Relaxed crystal structures

EuSn3I8 (R-3m), relaxed in r2SCAN+rVV10:
{"group": "R-3m", "cell": {"a": 4.514, "c": 84.36}, "sites": [["Eu", "3a", 0, 0, 0], ["Sn", "3b", 0, 0, 0.5], ["Sn", "6c", 0, 0, 0.0838], ["I", "6c", 0, 0, 0.1885], ["I", "6c", 0, 0, 0.2713], ["I", "6c", 0, 0, 0.3557], ["I", "6c", 0, 0, 0.439]]}

Eu2SnCl6 (P-62m), relaxed in r2SCAN+rVV10:
{"group": "P-62m", "cell": {"a": 7.631, "c": 4.304}, "sites": [["Eu", "2c", "1/3", "2/3", 0], ["Sn", "1b", 0, 0, 0.5], ["Cl", "3f", 0.256, 0, 0], ["Cl", "3g", 0.5886, 0, 0.5]]}

Ba2SnCl6 (P-62m), relaxed in r2SCAN+rVV10:
{"group": "P-62m", "cell": {"a": 7.995, "c": 4.373}, "sites": [["Ba", "2c", "1/3", "2/3", 0], ["Sn", "1b", 0, 0, 0.5], ["Cl", "3f", 0.245, 0, 0], ["Cl", "3g", 0.5906, 0, 0.5]]}

Eu2SnCl6 (I4/mmm), relaxed in r2SCAN+rVV10:
{"group": "I4/mmm", "cell": {"a": 4.865, "c": 20.649}, "sites": [["Sn", "2a", 0, 0, 0], ["Eu", "4e", 0, 0, 0.3337], ["Cl", "4d", 0, 0.5, 0.25], ["Cl", "8g", 0, 0.5, 0.0833]]}

Eu2SnF6 (I4/mmm), relaxed in r2SCAN+rVV10:
{"group": "I4/mmm", "cell": {"a": 4.09, "c": 17.33}, "sites": [["Sn", "2a", 0, 0, 0], ["Eu", "4e", 0, 0, 0.3336], ["F", "4d", 0, 0.5, 0.25], ["F", "8g", 0, 0.5, 0.0851]]}

KEuSnF6 (P-6), relaxed in r2SCAN+rVV10:
{"group": "P-6", "cell": {"a": 6.361, "c": 3.624}, "sites": [["Eu", "1b", 0, 0, 0.5], ["Sn", "1c", "1/3", "2/3", 0], ["K", "1e", "2/3", "1/3", 0], ["F", "3j", 0.0043, 0.2429, 0], ["F", "3k", 0.0337, 0.6358, 0.5]]}

CaEuSnCl6 (P-6), relaxed in r2SCAN+rVV10:
{"group": "P-6", "cell": {"a": 7.515, "c": 4.333}, "sites": [["Sn", "1b", 0, 0, 0.5], ["Ca", "1c", "1/3", "2/3", 0], ["Eu", "1e", "2/3", "1/3", 0], ["Cl", "3j", 0.0115, 0.2655, 0], ["Cl", "3k", -0.0007, 0.5891, 0.5]]}

EuYbSnCl6 (P-6), relaxed in r2SCAN+rVV10:
{"group": "P-6", "cell": {"a": 7.509, "c": 4.313}, "sites": [["Sn", "1b", 0, 0, 0.5], ["Yb", "1c", "1/3", "2/3", 0], ["Eu", "1e", "2/3", "1/3", 0], ["Cl", "3j", 0.0101, 0.2649, 0], ["Cl", "3k", 0.0051, 0.5908, 0.5]]}

EuSn2Cl6 (P-62m), relaxed in r2SCAN+rVV10:
{"group": "P-62m", "cell": {"a": 7.647, "c": 4.273}, "sites": [["Sn", "2c", "1/3", "2/3", 0], ["Eu", "1b", 0, 0, 0.5], ["Cl", "3f", 0.2577, 0, 0], ["Cl", "3g", 0.5962, 0, 0.5]]}

Eu2SnCl6 (P-62m), relaxed in r2SCAN:
{"group": "P-62m", "cell": {"a": 7.68, "c": 4.347}, "sites": [["Eu", "2c", "1/3", "2/3", 0], ["Sn", "1b", 0, 0, 0.5], ["Cl", "3f", 0.256, 0, 0], ["Cl", "3g", 0.5889, 0, 0.5]]}
